Relaxed surfaces of Hf3N2 (C2/m)

Miller indices refer to the conventional cell with roughly a = 13.8 Å, b = 3.2 Å, c = 6.5 Å, beta = 103.8°. A slab's termination, or an adsorbate's site, needn't be the most stable one. Unless it was free, the lattice is the bulk crystal's, which may come from another functional.

A (100) slab with Hf2N2 beyond the crystal's formula (14 Hf and 10 N atoms), relaxed in r2SCAN:
24
Lattice="3.2144 0 0 0 6.4277 0 0 0 28.4972" pbc="T T F"
N 0 6.423 7.418
N 0 3.188 7.45
Hf 1.607 1.594 7.598
Hf 1.607 4.812 7.625
N 1.607 1.591 9.699
Hf 0 0.025 9.772
Hf 0 3.187 9.811
N 0 0.023 12.037
Hf 1.607 1.569 11.985
Hf 1.607 4.869 11.985
Hf 0 0.011 14.249
Hf 0 3.225 14.249
N 1.607 4.852 14.238
N 1.607 1.598 14.26
Hf 1.607 1.581 16.512
Hf 1.607 4.881 16.513
N 0 6.427 16.461
Hf 0 3.263 18.686
Hf 0 6.425 18.725
N 1.607 4.859 18.798
Hf 1.607 1.638 20.872
Hf 1.607 4.856 20.899
N 0 3.261 21.047
N 0 0.027 21.079

A (100) slab (12 Hf and 8 N atoms), relaxed in r2SCAN:
20
Lattice="3.2144 0 0 0 6.4277 0 0 0 26.2782" pbc="T T F"
N 1.607 1.621 7.47
Hf 0 0.072 7.615
Hf 0 3.168 7.622
N 0 0.028 9.763
Hf 1.607 1.623 9.816
N 0 3.204 9.8
Hf 1.607 4.826 9.782
Hf 0 0.053 12.004
N 1.607 1.6 12.027
Hf 0 3.174 12.051
Hf 1.607 4.878 14.227
N 0 0.024 14.251
Hf 1.607 1.57 14.274
Hf 0 0 16.462
N 1.607 1.595 16.516
Hf 0 3.226 16.496
N 1.607 4.847 16.478
Hf 1.607 1.551 18.663
Hf 1.607 4.883 18.656
N 0 0.003 18.808

A (100) slab with Hf beyond the crystal's formula (28 Hf and 18 N atoms), relaxed in r2SCAN:
46
Lattice="6.4288 0 0 3.2144 6.4277 0 0 0 28.4972" pbc="T T F"
N 6.429 3.206 7.418
N 3.214 6.399 7.36
N 6.429 6.395 7.41
Hf 1.542 1.541 7.574
Hf 4.887 1.541 7.574
Hf 4.876 4.858 7.595
Hf 7.982 4.858 7.595
N 4.845 4.844 9.726
N 8.013 4.844 9.726
Hf 3.214 6.402 9.745
Hf 3.214 3.23 9.781
Hf 6.429 3.212 9.79
Hf 6.429 6.422 9.756
Hf 1.609 1.572 12.001
Hf 4.82 1.572 12.001
Hf 4.825 4.86 11.977
Hf 8.032 4.86 11.977
N 3.214 6.405 12.024
N 6.429 6.414 12.027
Hf 3.214 3.203 14.249
Hf 6.429 3.203 14.249
N 4.821 4.83 14.246
N 8.036 4.83 14.246
Hf 3.214 6.416 14.246
N 1.607 1.575 14.251
N 4.821 1.575 14.251
Hf 6.429 6.417 14.252
N 3.214 0 16.473
Hf 1.603 1.545 16.52
Hf 4.825 1.545 16.52
Hf 4.82 4.834 16.496
Hf 8.038 4.834 16.496
N 3.214 6.419 16.47
Hf 3.214 3.175 18.717
Hf 6.429 3.194 18.707
Hf 3.214 6.411 18.741
Hf 3.214 0.004 18.752
N 1.584 1.561 18.771
N 4.845 1.561 18.771
Hf 1.553 1.548 20.902
Hf 4.876 1.548 20.902
Hf 4.887 4.865 20.923
Hf 7.971 4.865 20.923
N 3.214 0.007 21.137
N 6.429 0.011 21.087
N 6.429 3.2 21.079

A (100) slab with Hf3 beyond the crystal's formula (12 Hf and 6 N atoms), relaxed in r2SCAN:
18
Lattice="3.2144 0 0 0 6.4277 0 0 0 26.2782" pbc="T T F"
Hf 0 0.004 7.643
Hf 0 3.243 7.652
Hf 1.607 4.825 9.719
N 0 0.02 9.83
Hf 1.607 1.63 9.759
N 0 3.22 9.88
Hf 0 0.058 11.99
N 1.607 1.592 11.994
Hf 0 3.16 12.059
Hf 1.607 4.891 14.219
N 0 0.031 14.284
Hf 1.607 1.566 14.289
N 1.607 1.603 16.448
N 1.607 4.831 16.399
Hf 0 6.422 16.52
Hf 0 3.226 16.559
Hf 1.607 1.62 18.636
Hf 1.607 4.808 18.626
